Relaxed structures: Ag(001) on LiYF4(112) (scheelite structure)

The metal film is strained to fit the substrate, and the learned potential PET-MAD placed it. DFT then relaxed the substrate's upper half and the film's two nearest planes, with the rest of the film rigid.

The substrate's slab alone (72 F, 18 Li and 18 Y atoms), relaxed in r2SCAN+rVV10:
108
Lattice="0 6.4623 0 -21.7839 0 0 0 0 27.8314" pbc="T T F"
F -15.721 0.809 5.5
F -8.459 0.809 5.5
F -1.198 0.809 5.5
F -18.244 5.167 5.834
F -10.982 5.167 5.834
F -3.721 5.167 5.834
F -20.157 1.029 5.938
F -12.896 1.029 5.938
F -5.635 1.029 5.938
F -21.628 4.51 6.214
F -14.367 4.51 6.214
F -7.106 4.51 6.214
Li -19.885 5.692 6.499
Li -12.624 5.692 6.499
Li -5.363 5.692 6.499
Y -21.757 2.245 6.705
Y -14.495 2.245 6.705
Y -7.234 2.245 6.705
Li -18.256 2.269 6.659
Li -10.995 2.269 6.659
Li -3.734 2.269 6.659
F -16.556 3.228 6.669
F -9.295 3.228 6.669
F -2.033 3.228 6.669
Y -16.354 5.529 6.69
Y -9.093 5.529 6.69
Y -1.832 5.529 6.69
F -19.759 2.961 7.533
F -12.498 2.961 7.533
F -5.236 2.961 7.533
F -17.621 0.779 7.56
F -10.359 0.779 7.56
F -3.098 0.779 7.56
F -14.873 0.409 7.891
F -7.612 0.409 7.891
F -0.351 0.409 7.891
F -19.549 5.452 8.483
F -12.287 5.452 8.483
F -5.026 5.452 8.483
F -14.752 3.07 8.804
F -7.491 3.07 8.804
F -0.229 3.07 8.804
F -16.752 5.169 8.842
F -9.491 5.169 8.842
F -2.23 5.169 8.842
F -17.945 2.619 9.544
F -10.683 2.619 9.544
F -3.422 2.619 9.544
Y -18.153 0.343 9.683
Li -14.523 0.343 9.683
Y -10.892 0.343 9.683
Li -7.261 0.343 9.683
Y -3.631 0.343 9.683
Li 0 0.343 9.683
Y -19.969 3.574 9.683
Li -16.338 3.574 9.683
Y -12.707 3.574 9.683
Li -9.077 3.574 9.683
Y -5.446 3.574 9.683
Li -1.815 3.574 9.683
F -20.176 1.308 9.79
F -12.914 1.308 9.787
F -5.655 1.306 9.796
F -21.365 5.215 10.525
F -14.106 5.215 10.526
F -6.852 5.208 10.527
F -16.109 0.838 10.572
F -8.853 0.836 10.572
F -1.59 0.837 10.571
F -18.57 4.928 10.888
F -11.31 4.925 10.888
F -4.053 4.929 10.887
F -15.993 3.506 11.473
F -8.737 3.493 11.475
F -1.457 3.505 11.469
F -18.374 0.96 11.829
F -11.124 0.953 11.829
F -3.853 0.967 11.829
F -20.502 3.134 11.803
F -13.252 3.132 11.801
F -5.992 3.123 11.802
F -21.566 0.687 12.704
F -14.311 0.687 12.715
F -7.069 0.674 12.703
Li -5.38 1.616 12.685
Li -19.866 1.656 12.715
Y -16.373 1.672 12.664
Li -12.6 1.671 12.729
Y -9.128 1.662 12.665
Y -1.845 1.675 12.665
Y -21.768 4.848 12.672
Y -14.515 4.849 12.672
Y -7.26 4.833 12.673
Li -18.232 4.698 12.863
Li -10.98 4.694 12.866
Li -3.709 4.702 12.867
F -9.262 5.847 13.15
F -16.512 5.859 13.151
F -1.981 5.862 13.152
F -17.974 2.888 13.428
F -10.736 2.876 13.426
F -3.425 2.905 13.429
F -19.884 5.207 13.532
F -12.631 5.193 13.54
F -5.371 5.209 13.519
F -15.15 3.11 13.869
F -7.902 3.096 13.87
F -0.609 3.104 13.866

The substrate's slab alone (72 F, 18 Li and 18 Y atoms), relaxed in r2SCAN+rVV10:
108
Lattice="0 6.4623 0 -21.7839 0 0 0 0 27.8314" pbc="T T F"
F -15.721 0.809 5.5
F -8.459 0.809 5.5
F -1.198 0.809 5.5
F -18.244 5.167 5.834
F -10.982 5.167 5.834
F -3.721 5.167 5.834
F -20.157 1.029 5.938
F -12.896 1.029 5.938
F -5.635 1.029 5.938
F -21.628 4.51 6.214
F -14.367 4.51 6.214
F -7.106 4.51 6.214
Li -19.885 5.692 6.499
Li -12.624 5.692 6.499
Li -5.363 5.692 6.499
Y -21.757 2.245 6.705
Y -14.495 2.245 6.705
Y -7.234 2.245 6.705
Li -18.256 2.269 6.659
Li -10.995 2.269 6.659
Li -3.734 2.269 6.659
F -16.556 3.228 6.669
F -9.295 3.228 6.669
F -2.033 3.228 6.669
Y -16.354 5.529 6.69
Y -9.093 5.529 6.69
Y -1.832 5.529 6.69
F -19.759 2.961 7.533
F -12.498 2.961 7.533
F -5.236 2.961 7.533
F -17.621 0.779 7.56
F -10.359 0.779 7.56
F -3.098 0.779 7.56
F -14.873 0.409 7.891
F -7.612 0.409 7.891
F -0.351 0.409 7.891
F -19.549 5.452 8.483
F -12.287 5.452 8.483
F -5.026 5.452 8.483
F -14.752 3.07 8.804
F -7.491 3.07 8.804
F -0.229 3.07 8.804
F -16.752 5.169 8.842
F -9.491 5.169 8.842
F -2.23 5.169 8.842
F -17.945 2.619 9.544
F -10.683 2.619 9.544
F -3.422 2.619 9.544
Y -18.153 0.343 9.683
Li -14.523 0.343 9.683
Y -10.892 0.343 9.683
Li -7.261 0.343 9.683
Y -3.631 0.343 9.683
Li 0 0.343 9.683
Y -19.969 3.574 9.683
Li -16.338 3.574 9.683
Y -12.707 3.574 9.683
Li -9.077 3.574 9.683
Y -5.446 3.574 9.683
Li -1.815 3.574 9.683
F -20.177 1.298 9.822
F -12.916 1.298 9.822
F -5.655 1.298 9.822
F -21.373 5.208 10.524
F -14.112 5.208 10.524
F -6.851 5.208 10.524
F -16.11 0.845 10.564
F -8.849 0.845 10.564
F -1.588 0.845 10.564
F -18.576 4.926 10.885
F -11.314 4.926 10.885
F -4.053 4.926 10.885
F -15.993 3.505 11.475
F -8.731 3.505 11.475
F -1.47 3.505 11.475
F -18.367 0.954 11.833
F -11.105 0.954 11.833
F -3.844 0.954 11.833
F -20.505 3.136 11.805
F -13.244 3.136 11.805
F -5.983 3.136 11.805
F -21.57 0.686 12.698
F -14.309 0.686 12.698
F -7.048 0.686 12.698
Li -19.869 1.647 12.708
Li -12.607 1.647 12.708
Li -5.346 1.647 12.708
Y -16.37 1.669 12.662
Y -9.108 1.669 12.662
Y -1.847 1.669 12.662
Y -21.773 4.847 12.675
Y -14.512 4.847 12.675
Y -7.251 4.847 12.675
Li -18.244 4.684 12.865
Li -10.983 4.684 12.865
Li -3.722 4.684 12.865
F -16.499 5.865 13.152
F -9.238 5.865 13.152
F -1.977 5.865 13.152
F -17.972 2.882 13.43
F -10.711 2.882 13.43
F -3.449 2.882 13.43
F -19.886 5.206 13.534
F -12.625 5.206 13.534
F -5.363 5.206 13.534
F -15.146 3.106 13.866
F -7.884 3.106 13.866
F -0.623 3.106 13.866

The strained film alone (68 Ag atoms), relaxed in r2SCAN+rVV10:
68
Lattice="0 6.4623 0 -21.7839 0 0 0 0 27.8314" pbc="T T F"
Ag -16.885 0.36 15.874
Ag -1.508 0.74 15.874
Ag -7.915 1.12 15.874
Ag -14.322 1.5 15.874
Ag -20.729 1.881 15.874
Ag -5.352 2.26 15.874
Ag -11.759 2.641 15.874
Ag -18.166 3.021 15.874
Ag -2.789 3.401 15.874
Ag -9.196 3.781 15.874
Ag -15.603 4.161 15.874
Ag -0.226 4.541 15.874
Ag -6.633 4.921 15.874
Ag -13.04 5.302 15.874
Ag -19.447 5.682 15.874
Ag -4.071 6.062 15.874
Ag -10.478 6.442 15.874
Ag -5.992 0.36 17.883
Ag -12.399 0.74 17.883
Ag -18.806 1.121 17.883
Ag -3.429 1.501 17.883
Ag -9.836 1.881 17.883
Ag -16.243 2.261 17.883
Ag -0.866 2.641 17.883
Ag -7.273 3.021 17.883
Ag -13.68 3.401 17.883
Ag -20.088 3.782 17.883
Ag -4.711 4.162 17.883
Ag -11.118 4.542 17.883
Ag -17.525 4.922 17.883
Ag -2.148 5.302 17.883
Ag -8.555 5.682 17.883
Ag -14.962 6.062 17.883
Ag -21.369 6.442 17.883
Ag -16.882 0.362 19.933
Ag -1.505 0.742 19.933
Ag -7.912 1.122 19.933
Ag -14.319 1.503 19.933
Ag -20.726 1.883 19.933
Ag -5.349 2.263 19.933
Ag -11.756 2.643 19.933
Ag -18.163 3.023 19.933
Ag -2.786 3.403 19.933
Ag -9.193 3.783 19.933
Ag -15.6 4.163 19.933
Ag -0.223 4.544 19.933
Ag -6.63 4.924 19.933
Ag -13.037 5.304 19.933
Ag -19.444 5.684 19.933
Ag -4.067 6.064 19.933
Ag -10.474 6.444 19.933
Ag -5.99 0.362 21.97
Ag -12.397 0.742 21.97
Ag -18.804 1.122 21.97
Ag -3.427 1.503 21.97
Ag -9.834 1.883 21.97
Ag -16.241 2.263 21.97
Ag -0.864 2.643 21.97
Ag -7.271 3.023 21.97
Ag -13.678 3.403 21.97
Ag -20.085 3.783 21.97
Ag -4.708 4.164 21.97
Ag -11.115 4.544 21.97
Ag -17.522 4.924 21.97
Ag -2.145 5.304 21.97
Ag -8.552 5.684 21.97
Ag -14.959 6.064 21.97
Ag -21.366 6.444 21.97
